Relaxed crystal structures

CaLaMgTaO6 (Pc), relaxed in r2SCAN:
{"group": "Pn", "cell": {"a": 5.54, "b": 5.644, "c": 7.884, "beta": 89.92}, "sites": [["La", "2a", 0.99, 0.7885, 0.25], ["Ca", "2a", 0.0097, 0.7025, 0.7526], ["Mg", "2a", -0.0022, 0.2499, 0.0019], ["Ta", "2a", 0.4982, 0.7482, -0.0001], ["O", "2a", 0.0899, 0.2264, 0.2579], ["O", "2a", 0.9147, 0.2789, 0.7453], ["O", "2a", 0.6955, 0.035, 0.0509], ["O", "2a", 0.2953, 0.4643, 0.955], ["O", "2a", 0.2098, 0.9478, 0.9561], ["O", "2a", 0.7823, 0.5441, 0.0449]]}

LaMg2TaO6 (P21), relaxed in r2SCAN:
{"group": "P2_1", "cell": {"a": 5.446, "b": 5.504, "c": 7.868, "beta": 90.13}, "sites": [["La", "2a", 0.732, 0.048, -0.0016], ["Mg", "2a", 0.7314, 0.9806, 0.502], ["Mg", "2a", 0.7542, 0.5073, 0.7328], ["Ta", "2a", 0.2445, 0.0056, 0.7297], ["O", "2a", 0.8348, 0.4929, 0.0128], ["O", "2a", 0.6309, 0.5835, 0.4948], ["O", "2a", 0.4504, 0.291, 0.7987], ["O", "2a", 0.0873, 0.6861, 0.6836], ["O", "2a", 0.93, 0.1688, 0.6909], ["O", "2a", 0.5371, 0.8029, 0.7938]]}

Ca2LaYMg2Ta2O12 (P1), relaxed in r2SCAN:
{"group": "P1", "cell": {"a": 5.464, "b": 5.641, "c": 7.829, "alpha": 89.91, "beta": 89.76, "gamma": 89.8}, "sites": [["La", "1a", 0.9869, 0.7983, 0.2485], ["Y", "1a", 0.4829, 0.1893, 0.7459], ["Ca", "1a", 0.0098, 0.6977, 0.752], ["Ca", "1a", 0.5099, 0.2963, 0.2491], ["Mg", "1a", 0.9967, 0.251, -0.0035], ["Mg", "1a", 0.4976, 0.7462, 0.5036], ["Ta", "1a", 0.5013, 0.745, -0.0059], ["Ta", "1a", 0.9948, 0.2545, 0.504], ["O", "1a", 0.0892, 0.2306, 0.2585], ["O", "1a", 0.5953, 0.7952, 0.7543], ["O", "1a", 0.8825, 0.2822, 0.7451], ["O", "1a", 0.414, 0.714, 0.2424], ["O", "1a", 0.6935, 0.0368, 0.0504], ["O", "1a", 0.1969, 0.9674, 0.5573], ["O", "1a", 0.3131, 0.453, 0.9393], ["O", "1a", 0.8047, 0.5451, 0.4553], ["O", "1a", 0.2109, 0.9492, 0.9501], ["O", "1a", 0.7044, 0.0569, 0.4558], ["O", "1a", 0.7966, 0.554, 0.0398], ["O", "1a", 0.2915, 0.4439, 0.5596]]}

LaYTa2O8 (C2), relaxed in r2SCAN:
{"group": "I2", "cell": {"a": 5.485, "b": 11.217, "c": 5.111, "beta": 95.69}, "sites": [["La", "2a", 0, 0.118, 0], ["Y", "2b", 0.5, 0.8828, 0], ["Ta", "2a", 0, 0.6517, 0], ["Ta", "2b", 0.5, 0.3499, 0], ["O", "4c", 0.7614, 0.7212, 0.2108], ["O", "4c", 0.7339, 0.2847, 0.7761], ["O", "4c", 0.6638, 0.4547, 0.2375], ["O", "4c", 0.8593, 0.5419, 0.755]]}

NaLaScTaO6 (Pc), relaxed in r2SCAN:
{"group": "Pn", "cell": {"a": 5.591, "b": 5.685, "c": 7.967, "beta": 90.04}, "sites": [["La", "2a", 0.992, 0.7932, 0.25], ["Na", "2a", 0.0052, 0.7255, 0.7496], ["Sc", "2a", -0.001, 0.2557, 0.0018], ["Ta", "2a", 0.5001, 0.7429, 0.0004], ["O", "2a", 0.0755, 0.2295, 0.2592], ["O", "2a", 0.916, 0.2703, 0.7448], ["O", "2a", 0.7112, 0.0245, 0.0428], ["O", "2a", 0.3048, 0.4603, 0.9578], ["O", "2a", 0.2243, 0.9574, 0.9646], ["O", "2a", 0.7876, 0.5487, 0.0465]]}

Ca3La2MgTa2O12 (P1), relaxed in r2SCAN:
{"group": "P1", "cell": {"a": 5.607, "b": 5.775, "c": 8.045, "alpha": 89.7, "beta": 89.93, "gamma": 89.99}, "sites": [["La", "1a", 0.987, 0.798, 0.245], ["La", "1a", 0.4877, 0.2033, 0.7586], ["Ca", "1a", 0.01, 0.6915, 0.7597], ["Ca", "1a", 0.5106, 0.2965, 0.2488], ["Mg", "1a", -0.0041, 0.2503, 0.004], ["Ca", "1a", 0.4976, 0.7483, 0.5047], ["Ta", "1a", 0.4963, 0.7432, 0.0022], ["Ta", "1a", -0.002, 0.2493, 0.5026], ["O", "1a", 0.0987, 0.2131, 0.2633], ["O", "1a", 0.9009, 0.2868, 0.7453], ["O", "1a", 0.6053, 0.7829, 0.7728], ["O", "1a", 0.3979, 0.7036, 0.2363], ["O", "1a", 0.6932, 0.0265, 0.06], ["O", "1a", 0.2932, 0.4667, 0.9491], ["O", "1a", 0.2131, 0.9458, 0.9577], ["O", "1a", 0.7762, 0.5398, 0.0508], ["O", "1a", 0.1663, 0.9604, 0.5642], ["O", "1a", 0.8297, 0.5416, 0.4479], ["O", "1a", 0.704, 0.0781, 0.452], ["O", "1a", 0.2886, 0.4263, 0.5574]]}

CaLaMgTaO6 (P-1), relaxed in r2SCAN:
{"group": "P-1", "cell": {"a": 5.542, "b": 5.629, "c": 7.92, "alpha": 89.9, "beta": 89.98, "gamma": 89.57}, "sites": [["La", "2i", 0.9913, 0.0403, 0.2492], ["Ca", "2i", 0.5086, 0.5402, 0.2516], ["Mg", "1c", 0, 0.5, 0], ["Mg", "1f", 0.5, 0, 0.5], ["Ta", "1d", 0.5, 0, 0], ["Ta", "1g", 0, 0.5, 0.5], ["O", "2i", 0.09, 0.4856, 0.257], ["O", "2i", 0.4209, 0.9628, 0.2434], ["O", "2i", 0.7003, 0.2821, 0.0537], ["O", "2i", 0.8017, 0.7914, 0.4609], ["O", "2i", 0.2072, 0.1989, 0.9651], ["O", "2i", 0.2818, 0.703, 0.5509]]}

CaLaMgTaO6 (R3), relaxed in r2SCAN:
{"group": "R3", "cell": {"a": 5.605, "c": 13.648}, "sites": [["La", "3a", 0, 0, 0.255], ["Ca", "3a", 0, 0, 0.7645], ["Ta", "3a", 0, 0, 0.0007], ["Mg", "3a", 0, 0, 0.4994], ["O", "9b", 0.0825, 0.3281, 0.0771], ["O", "9b", 0.9196, 0.6833, 0.9113]]}
